Relaxed structures: IrPd7

In IrPd7, one Ir atom in 4 was replaced by Li or Co. All runs used one cell of 32 atoms, in which the atoms and the lattice relaxed.

IrPd7 (Fm-3m), relaxed in r2SCAN+rVV10:
{"group": "Fm-3m", "cell": {"a": 7.755}, "sites": [["Ir", "4b", 0, 0, 0.5], ["Pd", "4a", 0, 0, 0], ["Pd", "24d", 0, 0.25, 0.25]]}

Li substituting for Ir in IrPd7 (Fm-3m), 1 in 4, relaxed in r2SCAN:
{"group": "Pm-3m", "cell": {"a": 7.788}, "sites": [["Ir", "3d", 0, 0, 0.5], ["Li", "1b", 0.5, 0.5, 0.5], ["Pd", "1a", 0, 0, 0], ["Pd", "3c", 0, 0.5, 0.5], ["Pd", "12i", 0, 0.2502, 0.2502], ["Pd", "12j", 0.2487, 0.2487, 0.5]]}

Li substituting for Ir in IrPd7 (Fm-3m), 1 in 4, relaxed in PBEsol:
{"group": "Pm-3m", "cell": {"a": 7.728}, "sites": [["Ir", "3d", 0, 0, 0.5], ["Li", "1b", 0.5, 0.5, 0.5], ["Pd", "1a", 0, 0, 0], ["Pd", "3c", 0, 0.5, 0.5], ["Pd", "12i", 0, 0.2503, 0.2503], ["Pd", "12j", 0.249, 0.249, 0.5]]}

Li substituting for Ir in IrPd7 (Fm-3m), 1 in 4, relaxed in r2SCAN+rVV10:
{"group": "Pm-3m", "cell": {"a": 7.754}, "sites": [["Ir", "3d", 0, 0, 0.5], ["Li", "1b", 0.5, 0.5, 0.5], ["Pd", "1a", 0, 0, 0], ["Pd", "3c", 0, 0.5, 0.5], ["Pd", "12i", 0, 0.2503, 0.2503], ["Pd", "12j", 0.2491, 0.2491, 0.5]]}

Co substituting for Ir in IrPd7 (Fm-3m), 1 in 4, spin-polarized, relaxed in r2SCAN:
{"group": "Pm-3m", "cell": {"a": 7.792}, "sites": [["Co", "1b", 0.5, 0.5, 0.5], ["Ir", "3d", 0, 0, 0.5], ["Pd", "1a", 0, 0, 0], ["Pd", "3c", 0, 0.5, 0.5], ["Pd", "12i", 0, 0.2507, 0.2507], ["Pd", "12j", 0.2512, 0.2512, 0.5]]}

Co substituting for Ir in IrPd7 (Fm-3m), 1 in 4, spin-polarized, relaxed in PBEsol:
{"group": "Pm-3m", "cell": {"a": 7.718}, "sites": [["Co", "1b", 0.5, 0.5, 0.5], ["Ir", "3d", 0, 0, 0.5], ["Pd", "1a", 0, 0, 0], ["Pd", "3c", 0, 0.5, 0.5], ["Pd", "12i", 0, 0.2504, 0.2504], ["Pd", "12j", 0.2511, 0.2511, 0.5]]}

Co substituting for Ir in IrPd7 (Fm-3m), 1 in 4, spin-polarized, relaxed in r2SCAN+rVV10:
{"group": "Pm-3m", "cell": {"a": 7.759}, "sites": [["Co", "1b", 0.5, 0.5, 0.5], ["Ir", "3d", 0, 0, 0.5], ["Pd", "1a", 0, 0, 0], ["Pd", "3c", 0, 0.5, 0.5], ["Pd", "12i", 0, 0.2507, 0.2507], ["Pd", "12j", 0.2513, 0.2513, 0.5]]}
